Relaxed structures: amorphous SiO2/HfO2 with an oxide layer of 75% Po and 25% Sr

Each slab has the added oxide between SiO2 below and HfO2 above. Learned potentials melted, quenched and relaxed it. DFT then relaxed only its middle, for up to 12 steps.

A slab (Hf24O110Po6Si24Sr2), relaxed in r2SCAN:
166
Lattice="10.5 0 0 0 10.5 0 0 0 30" pbc="T T F"
O 3.696 0.195 5.494
O 1.957 2.213 5.532
O 0.95 10.071 5.581
O 6.264 9.827 5.694
O 7.103 7.134 5.868
O 8.821 9.131 5.877
Si 2.177 0.62 5.954
O 6.562 4.452 5.962
O 1.336 4.87 6.048
O 9.173 5.46 5.958
O 0.394 7.495 6.209
O 3.919 3.954 6.307
Si 7.304 8.705 6.322
Si 5.102 0.3 6.351
Si 2.313 3.588 6.398
Si 7.601 5.665 6.405
Si 10.387 9.056 6.365
O 5.554 1.892 6.47
Si 0.138 5.901 6.559
Si 5.445 3.518 6.765
O 2.238 0.575 7.563
O 4.855 10.169 7.835
O 2.057 3.175 7.946
O 6.982 8.707 7.936
O 10.259 9.547 7.908
O 7.612 5.646 8.027
O 0.058 5.784 8.173
O 5.776 3.847 8.354
Si 1.889 1.726 8.63
O 4.657 7.613 8.74
Si 5.565 8.991 8.7
O 0.335 1.472 9.027
O 2.374 6.296 9.078
Si 6.919 4.729 9.159
Si 10.296 10.442 9.236
Si 0.886 5.858 9.535
O 7.869 3.512 9.821
Si 3.644 6.936 9.842
O 2.964 1.807 9.867
O 8.946 0.189 10.113
O 0.727 4.402 10.285
O 5.464 9.509 10.267
O 0.821 9.711 10.256
O 0.264 7.072 10.391
O 6.863 5.466 10.652
O 4.222 5.875 10.82
O 3.159 8.272 10.754
Si 3.717 1.716 11.291
Si 7.766 4.213 11.29
Si 4.238 9.347 11.341
O 5.343 1.742 11.409
Si 9.234 0.773 11.622
O 10.18 2.129 11.579
Si 0.055 3.725 11.601
O 3.377 0.186 11.786
O 9.177 4.513 11.926
Po 0.639 8.417 11.887
O 7.785 1.097 12.253
O 3.279 2.878 12.343
O 6.835 3.526 12.435
O 9.948 10.126 12.546
Si 6.459 1.921 12.596
O 9.816 6.961 12.69
O 4.836 8.858 12.747
O 1.026 4.076 12.823
Sr 5.109 5.367 12.791
Si 2.391 3.664 13.543
O 5.937 1.634 14.093
O 3.194 4.84 14.25
Si 9.502 6.585 14.23
Si 4.508 8.338 14.282
O 9.341 2.677 14.432
O 5.417 7.057 14.404
O 2.873 8.032 14.395
O 2.06 2.444 14.578
O 8.186 5.663 14.634
Po 3.541 0.775 14.825
O 9.523 8.097 14.85
O 0.158 5.634 14.988
Po 0.171 1.056 15.136
O 4.839 9.605 15.274
O 1.995 0.077 15.843
Po 9.362 4.076 15.861
Po 2.215 6.868 16.079
O 9.414 10.303 16.195
Po 6.517 1.001 16.297
Sr 6.361 6.253 16.298
O 4.589 1.674 16.415
Si 9.504 8.636 16.4
O 0.289 2.468 16.653
O 7.523 2.739 16.676
O 0.528 8.007 16.848
O 4.025 7.3 16.865
O 8.074 8.001 16.895
O 6.209 1.224 18.393
O 2.085 6.45 18.419
O 2.47 3.824 18.481
O 9.421 3.926 18.466
O 2.441 1.345 18.65
O 5.882 3.791 18.588
O 6.069 6.582 18.644
O 5.97 9.097 18.566
O 9.507 9.162 18.607
O 9.412 1.429 18.715
O 2.497 8.983 18.697
Hf 0.71 2.609 18.843
O 9.451 6.652 18.754
Hf 4.112 2.713 18.9
Hf 7.757 2.726 18.925
Hf 4.293 7.966 18.885
Hf 0.683 7.942 19.025
Hf 7.76 7.953 18.989
Hf 2.383 5.242 20.066
Hf 5.93 5.234 20.136
Hf 9.454 5.267 20.144
Hf 2.475 10.477 20.133
Hf 5.997 10.498 20.14
Hf 9.484 0.052 20.158
O 0.688 4.101 20.276
O 7.698 4.157 20.349
O 4.132 4.13 20.361
O 4.134 6.661 20.449
O 4.264 9.423 20.405
O 7.729 9.421 20.406
O 4.325 1.457 20.48
O 0.715 9.415 20.452
O 0.708 1.431 20.559
O 7.624 1.464 20.573
O 0.749 6.645 20.619
O 7.682 6.659 20.619
O 2.447 0.283 22.248
O 5.952 0.283 22.249
O 9.45 0.283 22.25
O 2.455 5.534 22.249
O 5.956 5.533 22.245
O 9.452 5.532 22.247
O 2.456 2.811 22.449
O 5.957 2.812 22.446
O 9.455 2.811 22.447
O 2.455 8.062 22.443
O 5.953 8.061 22.44
O 9.455 8.061 22.443
Hf 0.704 1.699 22.734
Hf 4.207 1.701 22.733
Hf 7.705 1.698 22.735
Hf 0.705 6.95 22.73
Hf 4.204 6.949 22.728
Hf 7.704 6.949 22.728
Hf 2.456 4.285 23.835
Hf 5.957 4.288 23.833
Hf 9.455 4.285 23.835
Hf 2.453 9.537 23.833
Hf 5.953 9.534 23.832
Hf 9.453 9.535 23.833
O 0.702 0.331 24.207
O 4.201 0.332 24.205
O 7.703 0.332 24.21
O 0.705 5.58 24.203
O 4.207 5.581 24.202
O 7.704 5.584 24.206
O 0.704 3.139 24.263
O 4.208 3.141 24.259
O 7.705 3.142 24.26
O 0.703 8.39 24.255
O 4.204 8.389 24.256
O 7.702 8.391 24.252

A slab (Hf24O110Po6Si24Sr2), relaxed in r2SCAN:
166
Lattice="10.5 0 0 0 10.5 0 0 0 30" pbc="T T F"
O 8.274 3.358 5.485
O 6.327 1.685 5.566
O 5.627 4.313 5.801
O 10.084 5.055 5.894
O 4.597 10.316 5.926
O 1.891 0.118 6.025
Si 6.782 3.162 6.057
O 0.167 2.249 6.2
Si 9.652 3.538 6.341
O 1.067 7.062 6.347
O 9.786 10.264 6.326
O 9.02 7.674 6.367
O 7.184 9.766 6.429
Si 5.993 0.391 6.494
O 3.303 5.57 6.642
O 3.271 8.268 6.566
Si 3.222 9.884 6.647
Si 0.534 0.724 6.729
Si 10.114 6.482 6.705
Si 8.67 9.215 6.857
Si 4.653 4.762 7.066
Si 2.508 6.942 7.059
O 6.888 3.154 7.685
O 4.352 3.371 7.903
O 9.363 3.619 7.924
O 5.704 0.952 8.018
O 5.41 5.811 8.032
O 3.261 10.345 8.199
O 9.987 6.098 8.297
O 0.81 0.624 8.358
Si 5.638 2.513 8.491
O 8.748 9.251 8.479
O 2.224 7.022 8.651
Si 9.175 4.836 8.963
O 6.569 7.898 8.976
Si 2.168 0.381 9.248
O 7.698 5.417 9.227
Si 6.348 6.304 9.232
Si 7.809 8.737 9.667
O 2.595 1.788 9.802
O 5.601 2.686 10.076
Si 2.55 6.53 10.173
O 2.907 5.012 10.265
O 9.703 4.469 10.469
O 8.767 7.826 10.636
O 5.741 5.852 10.652
O 7.224 9.811 10.696
O 2.232 9.997 10.669
O 3.726 7.454 10.841
Sr 1.664 3.341 11.113
O 4.913 9.798 11.234
O 1.335 6.877 11.27
Si 5.39 2.306 11.614
Si 3.521 10.421 11.642
Si 4.898 6.744 11.687
O 4.044 1.466 12.023
O 6.777 1.541 11.969
Si 9.162 4.796 12.002
Si 6.325 9.389 12.043
O 9.35 0.999 12.143
Si 8.64 7.651 12.241
O 5.957 7.807 12.25
O 8.227 6.065 12.358
O 8.405 3.494 12.496
O 5.292 3.579 12.593
Si 8.159 1.929 12.697
O 0.103 5.064 12.747
Si 0.803 6.566 12.741
Po 0.451 10.374 12.775
O 7.923 8.935 12.934
O 1.479 1.57 12.99
O 4.378 5.947 12.997
O 10.117 7.682 12.963
O 2.963 9.863 13.091
Si 4.375 4.454 13.596
O 5.9 10.128 13.556
O 2.853 3.905 13.681
O 1.661 6.652 14.117
O 7.792 1.694 14.288
O 10.174 2.562 14.45
Hf 1.619 2.707 14.702
O 10.464 10.043 14.704
Hf 4.114 10.44 14.671
O 5.065 4.386 15.087
Po 7.367 10.447 15.14
O 3.012 1.392 15.424
O 8.436 4.819 15.478
O 3.935 8.817 15.673
O 5.676 0.673 15.903
O 0.752 4.409 15.895
Po 0.666 6.386 15.932
Hf 9.362 3.143 16.104
Hf 6.641 4.717 16.238
O 8.947 0.923 16.617
O 0.841 2.076 16.731
O 7.389 2.868 16.77
Po 0.243 10.468 16.808
O 6.463 6.609 16.888
O 2.288 6.658 17.005
Sr 4.232 2.438 17.47
Po 4.051 7.936 17.483
O 9.329 6.107 17.927
O 9.52 9.098 18.013
O 2.712 9.273 18.123
O 5.991 4.223 18.227
Po 7.834 7.503 18.184
O 5.848 9.065 18.229
O 2.408 4.056 18.32
O 9.542 3.425 18.367
Hf 1.089 2.633 18.75
Hf 7.462 2.558 18.791
O 0.349 0.687 18.96
O 5.757 1.477 18.999
O 2.721 1.513 19.227
O 4.176 6.402 19.528
O 8.093 0.9 19.688
Hf 9.564 5.104 19.762
O 7.577 6.258 19.812
Hf 6.095 10.224 19.844
Hf 2.51 5.256 19.9
O 0.73 6.15 19.881
Hf 9.495 9.976 19.901
Hf 2.432 10.19 19.887
Hf 5.732 5.184 19.966
O 7.733 8.96 20.339
O 0.685 3.683 20.414
O 7.661 3.796 20.364
O 4.253 9.456 20.404
O 4.212 3.965 20.462
O 0.771 9.129 20.463
O 2.478 5.031 22.045
O 5.98 5.036 22.046
O 9.471 5.036 22.047
O 2.478 10.28 22.04
O 5.979 10.284 22.041
O 9.47 10.285 22.041
O 2.482 2.505 22.235
O 5.983 2.507 22.241
O 9.481 2.509 22.239
O 2.481 7.754 22.237
O 5.981 7.757 22.241
O 9.48 7.757 22.239
Hf 0.732 3.62 22.527
Hf 4.232 3.621 22.527
Hf 7.731 3.625 22.53
Hf 0.732 8.869 22.523
Hf 4.233 8.87 22.524
Hf 7.731 8.874 22.527
Hf 2.481 1.033 23.623
Hf 5.982 1.034 23.627
Hf 9.48 1.035 23.625
Hf 2.481 6.284 23.627
Hf 5.982 6.285 23.631
Hf 9.48 6.286 23.63
O 0.73 4.99 23.998
O 4.231 4.989 24
O 7.729 4.992 24.008
O 0.729 10.239 23.993
O 4.23 10.239 23.995
O 7.729 10.241 24.003
O 0.733 2.18 24.052
O 4.231 2.18 24.053
O 7.732 2.182 24.053
O 0.732 7.432 24.053
O 4.23 7.432 24.054
O 7.732 7.433 24.055

A slab (Hf24O110Po6Si24Sr2), relaxed in r2SCAN:
166
Lattice="10.5 0 0 0 10.5 0 0 0 30" pbc="T T F"
O 10.432 10.447 5.258
O 2.629 0.649 5.359
O 0.204 5.222 5.356
O 7.85 9.579 5.381
O 0.784 2.546 5.537
O 2.8 4.302 5.476
O 8.093 5.905 5.547
O 5.471 4.987 5.588
O 6.049 7.687 5.74
O 9.876 7.841 5.71
Si 1.084 0.961 5.84
O 5.212 10.276 5.755
Si 1.238 4.073 5.937
Si 9.383 9.387 5.951
O 4.524 2.376 6.071
Si 6.55 6.152 6.054
Si 9.622 6.257 6.057
Si 6.425 9.243 6.139
Si 4.026 0.804 6.228
Si 4.257 4.004 6.171
O 1.032 0.646 7.427
O 1.184 4.244 7.549
O 6.723 6.075 7.649
O 9.28 9.691 7.556
O 4.113 4.438 7.728
O 9.85 6.064 7.675
O 6.734 9.429 7.741
O 3.598 0.367 7.761
Si 2.177 0.593 8.55
Si 8.024 10.09 8.505
O 7.815 1.216 8.595
Si 0.467 5.274 8.569
O 5.628 2.714 8.875
Si 4.777 4.053 9.15
O 2.227 2.066 9.18
Si 6.43 6.444 9.182
O 1.511 6.278 9.314
O 5.246 7.568 9.34
Si 6.744 1.857 9.668
O 1.954 10.001 9.712
O 10.316 4.362 9.766
O 5.779 5.112 9.81
O 8.104 9.543 9.981
O 7.676 6.85 10.154
O 3.633 3.9 10.288
O 5.987 0.654 10.445
Si 2.794 2.563 10.591
O 7.487 2.799 10.756
Si 4.671 7.789 10.836
Si 1.799 6.605 10.886
O 4.226 9.313 11.111
O 10.312 10.128 11.081
O 3.408 6.788 11.18
Si 1.333 9.643 11.193
O 3.682 1.445 11.299
Si 0.275 4.054 11.293
O 1.198 8.02 11.328
Si 8.773 9.925 11.391
Si 4.84 0.309 11.546
O 1.465 2.927 11.454
O 1.051 5.439 11.777
Si 7.493 7.24 11.751
O 5.857 7.421 11.894
O 8.423 0.812 12.132
Si 8.195 2.462 12.189
O 9.591 3.369 12.163
O 8.256 8.643 12.25
O 1.972 10.247 12.522
O 8.17 6.141 12.697
O 5.26 0.186 13.057
O 7.342 2.597 13.523
O 3.361 3.133 13.659
Po 1.885 1.839 13.936
Sr 3.527 8.952 13.903
Po 4.234 5.005 14.396
O 6.619 7.266 14.548
Po 8.55 6.804 14.701
Po 7.197 0.721 14.77
O 8.997 4.891 14.988
O 5.96 4.502 15.209
O 2.729 0.572 15.254
O 9.095 1.546 15.322
O 4.073 6.883 15.431
O 1.032 2.944 15.502
O 1.592 8.321 15.507
O 5.271 9.45 15.621
O 5.747 1.663 15.82
Hf 9.478 3.389 16.097
O 3.517 4.308 16.162
Hf 5.783 7.625 16.373
O 7.831 10.027 16.535
Sr 0.006 10.322 16.621
Hf 4.258 0.313 16.71
O 7.777 6.857 16.749
Po 5.473 3.652 17.096
Po 2.276 7.469 17.154
O 7.925 3.235 17.406
Hf 2.011 3.257 17.404
O 3.777 2.175 17.491
O 0.06 4.095 17.599
O 3.57 8.988 17.634
O 5.476 5.803 17.794
O 1.186 1.521 18.053
O 0.712 8.424 18.058
O 5.525 0.374 18.221
O 6.192 8.34 18.284
Hf 7.484 10.194 18.541
O 2.207 4.79 18.635
O 9.268 0.551 18.687
Hf 7.596 6.679 18.803
Si 7.897 3.24 19.088
O 9.461 6.209 19.238
O 8.484 8.536 19.334
O 7.097 4.622 19.374
O 7.019 1.947 19.507
O 4.585 3.409 19.676
Hf 0.424 4.804 19.675
O 3.802 7.022 19.666
Hf 0.184 1.379 19.793
O 9.363 3.164 19.753
Hf 4.696 8.795 19.759
Hf 4.901 5.396 19.906
Hf 10.402 8.169 19.858
Hf 5.013 1.465 19.982
O 3.697 10.493 20.047
O 1.132 6.645 20.348
O 1.306 3.025 20.378
O 0.752 10.008 20.419
O 6.365 10.133 20.398
O 6.431 6.773 20.498
O 4.984 8.529 21.828
O 10.438 4.876 21.943
O 5.053 5.142 21.948
O 10.37 1.34 22.034
O 10.312 8.237 22.02
O 2.388 8.389 22.104
O 2.405 1.271 22.25
O 5.199 1.424 22.161
O 2.465 4.927 22.163
Hf 1.565 3.135 22.391
Hf 1.358 6.59 22.41
Hf 6.391 10.084 22.397
O 7.66 4.628 22.453
Hf 1.276 10.086 22.474
Hf 6.601 6.454 22.581
O 7.636 8.48 22.624
O 7.71 0.996 23.049
Hf 6.512 2.933 23.539
Hf 3.875 8.362 23.518
Hf 9.239 4.813 23.637
Hf 3.994 5.063 23.672
Hf 9.297 8.155 23.675
Hf 3.927 1.176 23.771
Hf 9.472 1.476 23.77
O 3.151 3.14 23.841
O 0.235 3.139 23.917
O 0.044 6.565 23.979
O 2.731 6.68 24.008
O 5.223 6.892 23.955
O 5.17 9.899 23.967
O 8.104 6.506 24.098
O 2.62 10.023 24.08
O 10.143 10.05 24.123
O 8.322 3.086 24.479
O 5.683 4.419 24.459
O 5.452 1.866 24.779

A slab (Hf24O110Po6Si24Sr2), relaxed in r2SCAN:
166
Lattice="10.5 0 0 0 10.5 0 0 0 30" pbc="T T F"
O 8.019 7.15 5.378
O 6.321 9.27 5.483
O 5.318 6.712 5.63
O 8.17 0.663 5.833
O 4.869 4.063 5.771
O 5.598 1.404 6.005
O 0.346 6.641 6.025
Si 6.573 7.713 5.956
O 3.066 2.214 6.183
Si 6.651 0.181 6.27
O 2.818 5.676 6.276
O 0.367 1.914 6.421
Si 4.449 5.534 6.37
Si 9.285 6.987 6.416
Si 4.62 2.615 6.503
O 8.524 3.012 6.602
Si 9.27 1.555 6.698
O 1.88 10.378 6.748
Si 1.857 1.486 6.98
Si 1.638 6.504 7.027
O 9.398 8.479 7.069
O 8.886 5.684 7.299
O 2.342 7.92 7.347
O 6.735 7.722 7.576
Si 8.494 4.187 7.715
O 6.513 10.289 7.868
O 9.37 0.597 8.021
O 4.791 5.529 7.966
Si 1.972 9.331 7.982
O 4.869 2.918 8.104
Si 9.541 9.507 8.325
O 7.057 4.287 8.415
O 1.124 5.967 8.493
O 2.27 1.735 8.568
O 9.59 3.572 8.743
Si 6.81 8.898 8.685
Si 5.484 4.293 8.76
O 0.569 9.319 8.818
O 3.149 9.835 8.974
O 8.333 9.025 9.304
Si 2.825 0.778 9.886
O 5.813 8.713 9.91
Si 1.067 5.952 10.078
Si 9.789 3.696 10.338
O 5.368 4.288 10.36
O 2.258 4.965 10.533
O 10.112 5.31 10.534
O 4.32 0.399 10.647
O 1.059 7.356 10.838
O 1.654 0.323 10.949
O 3.192 2.437 10.864
O 0.599 3.005 11.034
O 8.424 3.421 11.121
Po 5.605 2.253 11.166
Si 5.272 9.625 11.151
Si 2.132 3.57 11.354
O 6.391 0.018 11.883
Po 7.966 5.829 11.891
O 4.441 8.535 12.034
O 9.258 7.426 12.329
Si 0.389 7.575 12.321
Si 1.451 0.029 12.528
O 6.236 6.603 12.725
O 0.864 9.031 12.768
O 2.288 4.062 12.928
O 5.873 2.761 12.982
Si 4.865 7.416 13.141
O 0.348 1.007 13.292
Sr 8.714 2.43 13.312
O 1.001 6.403 13.281
O 2.752 0.382 13.438
O 3.66 6.346 13.417
O 8.409 4.996 13.585
Si 2.288 5.523 13.753
O 5.351 8.189 14.472
Po 6.119 10.206 14.776
Po 1.638 1.407 15.011
O 7.566 1.468 15.205
Sr 7.283 6.748 15.239
O 2.07 5.167 15.338
O 10.076 2.273 15.54
O 7.666 9.222 15.633
O 1.744 10.268 16.041
Si 8.696 1.835 16.289
O 6.113 4.928 16.321
O 4.871 10.381 16.262
O 9.515 7.079 16.528
Po 3.946 3.734 16.61
Po 0.057 5.411 16.66
O 3.836 7.49 16.851
O 8.236 3.255 17.049
O 2.429 2.582 17.242
Hf 3.23 9.363 17.349
O 8.911 0.699 17.411
Si 6.789 3.957 17.433
O 5.653 2.722 17.54
Hf 8.27 9.007 17.635
O 6.874 7.648 17.719
O 3.982 4.871 18.216
Hf 5.046 6.881 18.24
O 3.764 0.576 18.426
O 1.648 9.164 18.516
O 0.439 5.492 18.559
O 7.011 4.914 18.71
O 7.111 10.251 18.831
O 4.461 8.741 18.953
O 0.407 0.934 19.172
Hf 5.499 1.18 19.298
Hf 2.298 1.6 19.367
O 9.191 8.739 19.435
Hf 8.994 1.385 19.457
O 7.129 2.367 19.776
O 1.866 3.415 19.96
O 4.051 6.474 19.956
O 4.227 2.513 20.054
O 9.483 3.189 20.134
Hf 0.74 9.438 20.247
Hf 3.752 4.502 20.479
Hf 0.379 4.668 20.512
Hf 7.525 4.24 20.564
Hf 7.341 9.236 20.654
O 6.058 7.85 20.872
O 2.022 8.161 20.946
Hf 3.985 8.282 20.857
O 5.74 0.107 20.994
O 9.011 0.229 21.042
O 2.145 0.352 20.969
O 9.068 5.543 21.034
O 5.696 4.893 21.078
O 2.094 5.503 21.157
O 0.405 4.241 22.693
O 3.9 4.243 22.695
O 7.409 4.245 22.695
O 0.4 9.492 22.688
O 3.91 9.493 22.689
O 7.404 9.495 22.688
O 0.409 1.52 22.876
O 3.903 1.521 22.881
O 7.406 1.52 22.881
O 0.406 6.767 22.886
O 3.905 6.769 22.883
O 7.403 6.769 22.884
Hf 2.155 0.403 23.167
Hf 5.654 0.404 23.169
Hf 9.156 0.401 23.168
Hf 2.155 5.65 23.178
Hf 5.654 5.653 23.175
Hf 9.154 5.651 23.178
Hf 0.407 2.985 24.274
Hf 3.904 2.986 24.276
Hf 7.408 2.986 24.274
Hf 0.405 8.236 24.273
Hf 3.906 8.238 24.272
Hf 7.405 8.241 24.273
O 5.655 4.279 24.646
O 2.152 9.527 24.635
O 5.657 9.533 24.644
O 9.154 9.53 24.643
O 2.154 1.833 24.701
O 5.654 1.839 24.697
O 9.158 1.836 24.695
O 2.15 4.277 24.652
O 9.159 4.279 24.652
O 2.157 7.087 24.704
O 5.653 7.09 24.701
O 9.153 7.089 24.701

A slab (Hf24O110Po6Si24Sr2), relaxed in r2SCAN:
166
Lattice="10.5 0 0 0 10.5 0 0 0 30" pbc="T T F"
O 5.676 0.878 5.428
O 5.989 3.707 5.56
O 4.788 8.552 5.643
O 7.83 5.786 5.835
O 5.156 6.067 6.19
Si 5.198 10.013 6.247
Si 5.959 2.256 6.31
Si 6.423 5.077 6.336
O -0.001 6.681 6.282
O 2.629 6.923 6.322
Si 4.192 7.309 6.55
O 2.158 2.069 6.704
O 1.403 4.589 6.699
Si 8.938 6.659 6.69
O 8.448 8.192 6.683
O 8.978 0.225 6.918
O 7.445 2.252 6.933
O 3.774 10.405 6.916
Si 1.363 6.176 7.022
O 10.113 2.678 7.226
O 6.44 9.789 7.268
O 4.737 2.256 7.41
Si 1.163 3.161 7.386
Si 3.377 1.341 7.5
Si 8.837 1.728 7.53
Si 8.029 9.513 7.476
O 6.666 4.734 7.93
O 4.245 7.67 8.147
O 8.926 6.031 8.2
O 1.363 6.406 8.65
O 6.693 7.176 8.771
O 1.645 3.34 8.941
Si 7.486 5.762 8.884
O 2.813 1.052 8.997
O 8.643 1.626 9.138
O 8.263 9.516 9.086
Si 5.213 7.354 9.388
Si 2.504 2.39 9.91
Si 8.084 0.33 10.019
O 4.881 5.851 10.034
Si 1.85 6.803 10.196
O 3.837 3.258 10.272
O 7.748 5.291 10.374
O 5.573 8.55 10.414
O 6.58 0.85 10.493
O 3.043 7.882 10.466
O 2.359 5.341 10.694
Si 3.865 4.808 10.779
O 1.688 1.966 11.227
O 0.677 7.193 11.319
O 6.393 3.329 11.449
O 8.732 10.277 11.417
Si 7.351 4.597 11.745
Si 6.265 1.77 11.807
Po 4.415 9.067 11.924
O 4.25 4.795 12.35
O 8.708 4.03 12.385
O 4.912 1.38 12.575
Si 1.399 2.032 12.807
O 6.657 5.664 12.765
O 6.418 9.435 12.812
Si 7.867 10.192 12.81
O 7.483 1.356 12.896
Si 0.98 7.421 12.903
O 4.639 7.401 13.026
O 2.005 8.714 13.085
O 10.337 1.878 13.154
Si 5.1 5.851 13.196
O 1.975 3.422 13.441
O 2.224 0.831 13.491
O 1.841 6.113 13.481
O 10.314 7.62 13.98
Po 8.867 2.949 14.08
O 8.648 9.663 14.088
Si 1.385 4.72 14.181
Si 2.289 9.893 14.232
O 10.241 4.628 14.3
O 6.166 3.296 14.573
O 3.831 9.681 14.657
Po 4.82 1.69 14.803
O 4.812 5.657 14.769
Sr 6.316 8.82 15.353
O 1.209 9.762 15.39
O 6.27 0.694 15.606
Hf 9.913 8.837 15.562
O 1.731 4.844 15.775
Sr 2.969 7.128 15.864
O 8.06 4.498 15.951
O 10.068 2.859 16.223
Po 5.999 4.599 16.231
O 9.013 0.051 16.488
Po 10.16 4.992 16.556
O 8.395 7.858 16.562
O 4.764 2.871 16.725
O 5.095 7.38 16.939
O 0.713 7.498 16.861
Po 8.687 1.689 17.452
O 10.363 1.361 18.515
O 6.313 3.84 18.518
O 0.049 4.099 18.464
O 2.946 6.602 18.495
Hf 8.267 8.042 18.527
O 6.48 9.2 18.532
O 2.963 1.359 18.565
O 3.021 9.057 18.63
O 10.07 9.163 18.646
O 2.97 3.898 18.696
Hf 4.594 2.696 18.777
Hf 1.228 7.802 18.835
Hf 4.781 7.764 18.805
O 9.65 6.61 18.986
Hf 1.409 2.545 19.068
O 6.911 6.647 19.074
O 8.157 0.932 19.57
O 5.037 1.086 19.916
Hf 6.457 5.033 20.131
Hf 3.006 5.324 20.132
Hf 3.069 10.42 20.083
Hf 10.06 10.464 20.134
Hf 10.122 5.127 20.192
Hf 6.575 10.316 20.182
O 4.756 6.312 20.273
O 1.271 6.39 20.366
O 1.32 1.121 20.492
O 4.744 3.797 20.605
O 8.311 4.246 20.603
O 1.284 9.127 20.577
O 4.779 9.121 20.621
O 8.31 9.076 20.621
O 1.272 3.834 20.67
O 3.04 5.043 22.282
O 6.537 5.046 22.282
O 10.031 5.047 22.283
O 3.039 10.293 22.283
O 6.539 10.296 22.284
O 10.031 10.298 22.285
O 3.044 2.517 22.475
O 6.544 2.519 22.48
O 10.043 2.521 22.48
O 3.044 7.768 22.476
O 6.544 7.77 22.48
O 10.042 7.772 22.48
Hf 1.294 3.634 22.767
Hf 4.793 3.635 22.767
Hf 8.292 3.637 22.77
Hf 1.294 8.883 22.767
Hf 4.795 8.884 22.768
Hf 8.292 8.887 22.771
Hf 3.044 1.048 23.867
Hf 6.543 1.049 23.87
Hf 10.042 1.051 23.869
Hf 3.044 6.297 23.865
Hf 6.544 6.297 23.869
Hf 10.042 6.3 23.868
O 1.29 5.004 24.235
O 4.793 5.003 24.238
O 8.288 5.007 24.242
O 1.29 10.255 24.237
O 4.794 10.254 24.239
O 8.289 10.258 24.244
O 1.296 2.196 24.293
O 4.791 2.196 24.294
O 8.294 2.199 24.295
O 1.296 7.445 24.293
O 4.793 7.445 24.294
O 8.295 7.448 24.296
